Relaxed structures from a DFT study of interstitial H in a stack of monoclinic ZrO2(010) between TiN(001) electrodes

They can include metastable forms and reference structures, such as a clean host or a free molecule. Learned potentials proposed many of the starting structures, and made any amorphous part.

A periodic cell (N60O112Ti60Zr56, net moment 0.7 μB), relaxed in r2SCAN:
288
Lattice="10.6607 0 0 3.6445 10.1684 0 0.1102 0.0105 29.9772" pbc="T T T"
Ti 9.596 1.476 0.03
Ti 5.552 2.375 0.037
Ti 1.357 3.213 0.002
Ti 10.245 5.71 0.034
N 8.199 6.097 0.003
Ti 4.453 8.969 0.046
Ti 3.144 0.601 0.086
N 7.573 1.893 0.077
Ti 7.88 3.995 0.11
N 5.845 4.411 0.06
Ti 3.769 4.841 0.057
N 12.33 5.243 0.056
Ti 6.16 6.5 0.059
Ti 12.626 7.264 0.087
N 10.594 7.78 0.073
Ti 8.524 8.148 0.087
N 6.452 8.644 0.072
Ti 10.857 9.949 0.11
Ti 5.194 0.171 2.118
N 3.117 0.603 2.109
Ti 1.043 1.011 2.072
N 9.644 1.442 2.103
N 5.501 2.297 2.123
Ti 3.421 2.737 2.113
N 1.368 3.128 2.092
Ti 9.976 3.543 2.075
N 7.901 3.986 2.119
N 3.747 4.831 2.121
Ti 12.333 5.243 2.146
N 10.269 5.671 2.122
N 6.137 6.522 2.124
Ti 4.069 6.936 2.141
N 12.659 7.364 2.133
N 8.523 8.221 2.14
Ti 6.446 8.645 2.147
N 4.379 9.062 2.103
Ti 12.965 9.499 2.077
Ti 7.582 1.87 2.163
Ti 5.817 4.405 2.165
Ti 8.204 6.112 2.157
Ti 10.599 7.782 2.151
N 10.904 9.913 2.156
N 5.184 0.177 4.227
Ti 3.107 0.608 4.202
N 1.047 1.021 4.209
Ti 9.65 1.436 4.226
Ti 5.497 2.293 4.242
N 3.431 2.714 4.22
Ti 1.354 3.133 4.242
N 9.958 3.557 4.229
Ti 7.897 3.977 4.239
N 5.82 4.404 4.248
Ti 3.751 4.819 4.224
N 12.338 5.252 4.25
Ti 10.274 5.67 4.241
N 8.205 6.099 4.24
Ti 6.138 6.519 4.236
N 4.066 6.948 4.221
Ti 12.65 7.385 4.243
Ti 8.525 8.223 4.239
N 6.449 8.648 4.229
Ti 4.367 9.088 4.225
N 12.972 9.495 4.235
Ti 10.919 9.913 4.249
N 7.573 1.867 4.252
N 10.588 7.796 4.256
Ti 5.175 0.193 6.322
N 3.109 0.599 6.341
Ti 1.043 1.039 6.34
Ti 7.569 1.855 6.343
Ti 3.427 2.696 6.322
N 1.358 3.144 6.349
N 3.745 4.831 6.329
Ti 8.213 6.085 6.326
N 6.135 6.529 6.324
Ti 4.058 6.96 6.294
N 8.511 8.223 6.337
Ti 6.448 8.651 6.315
N 4.38 9.08 6.327
N 10.901 9.92 6.346
N 9.64 1.448 6.37
N 5.498 2.289 6.369
Ti 9.945 3.56 6.38
N 7.885 3.974 6.354
Ti 5.818 4.404 6.35
Ti 12.34 5.263 6.368
N 10.273 5.679 6.351
N 12.654 7.383 6.352
Ti 10.579 7.8 6.378
Ti 12.982 9.501 6.386
N 5.176 0.175 8.418
N 3.42 2.706 8.417
Ti 1.376 3.127 8.41
Ti 7.901 3.955 8.43
Ti 3.733 4.855 8.394
Ti 10.229 5.648 8.419
N 8.203 6.085 8.389
Ti 6.14 6.548 8.389
N 4.062 6.958 8.36
Ti 12.726 7.386 8.394
Ti 8.443 8.249 8.38
Ti 4.438 9.04 8.382
Ti 10.854 9.961 8.383
Ti 3.122 0.618 8.47
N 1.037 1.057 8.457
Ti 9.646 1.501 8.463
N 7.552 1.838 8.492
Ti 5.452 2.236 8.457
N 5.814 4.41 8.477
N 12.342 5.295 8.534
N 10.562 7.807 8.495
N 6.446 8.637 8.485
N 9.937 3.582 8.566
N 13.01 9.5 8.57
O 2.977 0.431 10.437
O 3.778 4.853 10.399
O 6.192 6.524 10.401
O 4.462 8.974 10.41
O 11.876 3.344 10.516
O 7.798 3.724 10.537
O 8.398 8.202 10.511
O 11.058 9.816 10.46
O 5.577 2.404 10.596
O 9.499 1.48 10.66
Zr 5.766 4.562 10.697
O 12.551 7.465 10.651
Zr 10.331 7.876 10.669
Zr 12.534 5.365 10.862
Zr 13.27 9.495 10.877
Zr 6.418 8.491 11.039
Zr 7.263 1.574 11.239
Zr 9.723 3.803 11.272
Zr 1.708 1.558 11.463
O 10.979 5.145 12.436
O 0.637 0.175 12.623
O 10.913 2.7 12.703
O 5.615 4.723 12.736
O 8.444 5.046 12.732
O 10.501 7.768 12.71
O 6.123 0.583 12.774
O 2.761 5.237 12.806
O 5.424 7.567 12.764
O 7 9.64 12.786
O 12.383 9.871 12.759
O 2.873 2.323 12.875
O 8.132 2.451 12.954
Zr 4.437 1.176 13.689
Zr 9.877 1.245 13.763
Zr 4.308 6.114 13.772
Zr 9.646 6.217 13.806
Zr 1.506 3.954 13.981
Zr 7.044 4.029 14.039
Zr 10.862 9.289 14.11
Zr 5.575 9.104 14.164
O 5.007 2.863 14.674
O 3.914 7.919 14.799
O 9.259 8.003 14.842
O 10.286 2.831 15.056
O 3.376 0.284 15.249
O 5.553 5.31 15.248
O 10.91 5.314 15.152
O 0.677 0.289 15.271
O 8.676 0.325 15.281
O 2.902 5.297 15.294
O 8.202 5.355 15.265
O 6.014 0.302 15.37
O 2.267 2.857 15.541
O 11.912 7.979 15.535
O 6.583 7.966 15.617
O 7.507 2.915 15.705
Zr 4.064 3.852 16.229
Zr 13.617 9.039 16.258
Zr 8.313 9.056 16.316
Zr 9.309 3.877 16.396
Zr 12.015 6.254 16.729
Zr 2.046 1.183 16.758
Zr 7.373 1.169 16.813
Zr 6.661 6.242 16.776
O 3.845 2.193 17.436
O 3.01 7.338 17.433
O 8.337 7.345 17.474
O 9.106 2.216 17.571
O 5.194 4.845 17.787
O 10.537 4.889 17.773
O 4.277 9.922 17.801
O 2.528 4.851 17.915
O 7.859 4.867 17.939
O 9.599 9.929 17.872
O 12.274 9.927 17.928
O 6.926 9.954 17.912
O 1.13 2.252 18.208
O 11.016 7.322 18.243
O 6.462 2.246 18.281
O 5.671 7.291 18.259
Zr 3.928 6.208 18.893
Zr 9.285 6.248 18.927
Zr 10.086 1.112 18.962
Zr 4.746 1.156 18.965
Zr 6.54 3.984 19.379
Zr 11.889 3.973 19.356
Zr 5.686 9.037 19.353
Zr 11.002 9.06 19.393
O 4.775 2.917 20.047
O 10.136 2.874 20.064
O 3.929 7.957 20.054
O 9.271 7.964 20.112
O 2.636 5.382 20.443
O 10.643 5.351 20.447
O 0.841 0.253 20.465
O 3.493 0.257 20.491
O 6.149 0.275 20.524
O 8.814 0.257 20.527
O 5.305 5.369 20.497
O 7.98 5.372 20.451
O 2.148 2.879 20.811
O 7.418 2.893 20.88
O 6.621 7.992 20.879
O 11.892 7.98 20.9
Zr 9.192 3.922 21.496
Zr 3.859 3.977 21.511
Zr 13.681 8.98 21.509
Zr 8.351 9.025 21.565
Zr 2.103 1.138 21.976
Zr 11.882 6.219 21.982
Zr 6.588 6.255 21.991
Zr 7.384 1.213 22.084
O 3.808 2.288 22.656
O 9.112 2.251 22.702
O 2.863 7.344 22.725
O 8.278 7.351 22.827
O 10.488 4.782 22.947
O 4.222 9.919 22.973
O 9.52 10.058 23.019
O 2.477 4.812 23.095
O 5.147 4.834 23.061
O 7.779 4.838 23.102
O 1.039 2.255 23.31
O 5.477 7.345 23.315
O 6.876 10.099 23.368
O 10.885 7.264 23.484
O 12.128 10.094 23.504
O 6.447 2.33 23.568
Zr 10.154 1.172 24.141
Zr 9.265 5.957 24.123
Zr 3.84 6.202 24.149
Zr 4.727 1.403 24.247
Zr 10.602 9.012 24.537
Zr 12.042 3.803 24.615
Zr 5.53 8.951 24.57
Zr 6.381 4.201 24.696
O 2.727 2.619 25.506
O 10.239 2.629 25.523
O 4.022 7.788 25.495
O 5.63 0.064 25.622
O 0.86 0.285 25.586
O 5.171 2.868 25.643
O 10.642 4.995 25.567
O 5.179 5.529 25.626
O 2.389 5.66 25.606
O 7.946 5.219 25.685
O 9.634 7.389 25.661
O 6.905 8.266 25.8
O 11.954 8.673 25.983
Zr 11.505 6.642 26.54
Zr 7.829 6.978 26.919
Zr 3.77 2.997 27.308
Zr 4.303 6.753 27.292
Zr 10.147 3.639 27.395
Zr 1.284 0.851 27.566
Zr 5.404 0.181 27.721
O 3.318 0.848 27.736
O 9.885 1.338 27.85
O 1.461 3.011 27.845
Zr 12.87 9.453 27.779
O 10.349 5.657 27.931
O 12.919 7.299 27.94
O 4.365 9.031 27.927
O 5.527 2.223 28.032
O 3.843 4.872 27.963
O 6.183 6.592 27.989
O 8.682 8.351 28.049
O 11 10.074 28.034
N 10.055 3.57 29.83
N 1.184 0.986 29.869
N 3.542 2.752 29.926
N 4.186 6.94 29.94
N 13.057 9.481 29.926
N 5.29 0.191 29.971
